Relaxed surfaces of Nb2Co4P3 (P-62m)

Miller indices refer to the conventional cell with roughly a = 11.9 Å, c = 3.6 Å. A slab's termination, or an adsorbate's site, needn't be the most stable one. Unless it was free, the lattice is the bulk crystal's, which may come from another functional.

A (21-31) slab with CH3 added as an adsorbate (CCo48H3Nb24P36, net moment 37 μB), relaxed in r2SCAN with the first 67 atoms held:
112
Lattice="12.3701 0 0 -3.6021 13.3562 0 0 0 23.0499" pbc="T T F"
P 7.803 12.49 6.071
P 0.032 3.744 6.385
P -1.543 10.33 6.64
Co 9.601 8.392 6.701
P 7.422 8.675 6.748
Nb 11.007 1.517 6.799
Co 5.649 12.539 6.769
P 3.073 1.682 6.934
Co 10.344 4.283 6.893
Nb 7.957 6.251 6.901
Co 8.627 10.59 7.052
Co 0.055 5.744 7.226
Nb -2.141 12.809 7.199
Co 1.059 2.136 7.318
P 10.364 6.435 7.345
P 4.059 6.749 7.323
Nb 2.463 4.357 7.543
Co 1.999 7.274 7.644
Co 0.332 11.071 7.647
Nb -0.376 8.368 7.729
Co 4.269 0.135 7.87
Co 4.704 2.686 7.957
Co 3.957 8.937 7.986
Co 8.134 1.024 8.055
Co 5.253 5.149 8.102
Co 6.042 7.626 8.125
P 1.886 9.478 8.177
Nb 6.22 10.375 8.193
P 9.394 2.94 8.251
Co 7.727 12.562 8.299
Nb 3.132 11.781 8.466
P 0.041 1.006 8.768
P 6.041 1.06 8.796
Nb 7.099 3.412 8.849
Co 9.152 5.217 8.968
Co -1.788 10.387 8.956
P 5.571 12.731 8.97
P 1.074 5.956 9.096
Nb 8.768 8.106 9.14
Nb -0.443 3.674 9.164
P 7.074 5.973 9.154
P -0.581 12.403 9.231
Co 10.289 1.296 9.36
P 8.508 10.803 9.424
Co -1.048 6.486 9.487
Nb 2.546 1.711 9.626
P 4.051 4.001 9.556
Co -2.63 12.648 9.832
Nb 3.58 6.673 9.944
Co 1.024 7.948 9.884
P 5.087 8.954 9.879
Co 2.066 4.385 10.016
P -1.131 8.639 10.156
Co 3.039 9.502 10.228
Co 1.418 13.165 10.241
Nb 0.583 10.56 10.31
Co 5.241 2.357 10.459
Co 4.914 11.238 10.474
Co 9.152 3.205 10.646
Co 5.7 4.878 10.607
Co 6.275 7.377 10.728
Co 7.086 9.811 10.81
Nb 7.735 0.664 10.892
Co -0.009 1.425 10.87
P 10.462 5.154 10.937
Nb 7.285 12.539 10.888
P 2.839 11.623 10.968
P 1.083 3.222 11.443
P 7.056 3.263 11.391
P 10.226 1.582 11.538
Nb 8.131 5.627 11.517
Co -0.72 12.633 11.542
Co 10.168 7.472 11.614
Nb 0.422 6.014 11.705
P 2.139 8.088 11.846
P 8.078 8.159 11.771
Nb -2.578 10.37 11.77
P 4.067 1.23 11.918
Co 11.35 3.502 11.964
Co 0.003 8.699 12.083
P -2.75 13.022 12.126
Nb 3.69 3.828 12.185
P 4.999 6.146 12.307
Nb 4.704 8.934 12.346
Co 1.975 1.551 12.428
Co 2.152 10.149 12.516
Co 2.775 6.104 12.665
P 6.061 11.149 12.676
Co 6.023 1.987 12.795
P -0.032 10.905 12.848
Co 4.039 11.823 12.791
Nb 1.726 12.722 12.915
Co 9.59 0.119 13.02
Co 6.34 4.505 13.059
Nb 8.834 2.935 13.245
Co 6.667 7.129 13.247
Co 10.337 5.408 13.254
Co 7.349 9.538 13.268
Co 8.079 11.98 13.311
Nb 11.812 1.286 13.454
Co 1.037 4.057 13.454
P -0.944 7.329 13.542
P 7.495 0.577 13.616
Co -1.313 9.506 13.925
Nb 9.04 7.77 14.041
P 8.135 5.402 14.096
P 11.209 3.566 14.218
C 2.802 4.765 14.287
H 3.695 4.098 14.41
P 9.083 10.322 14.405
H 3.081 5.689 14.819
H 2.03 4.309 14.979
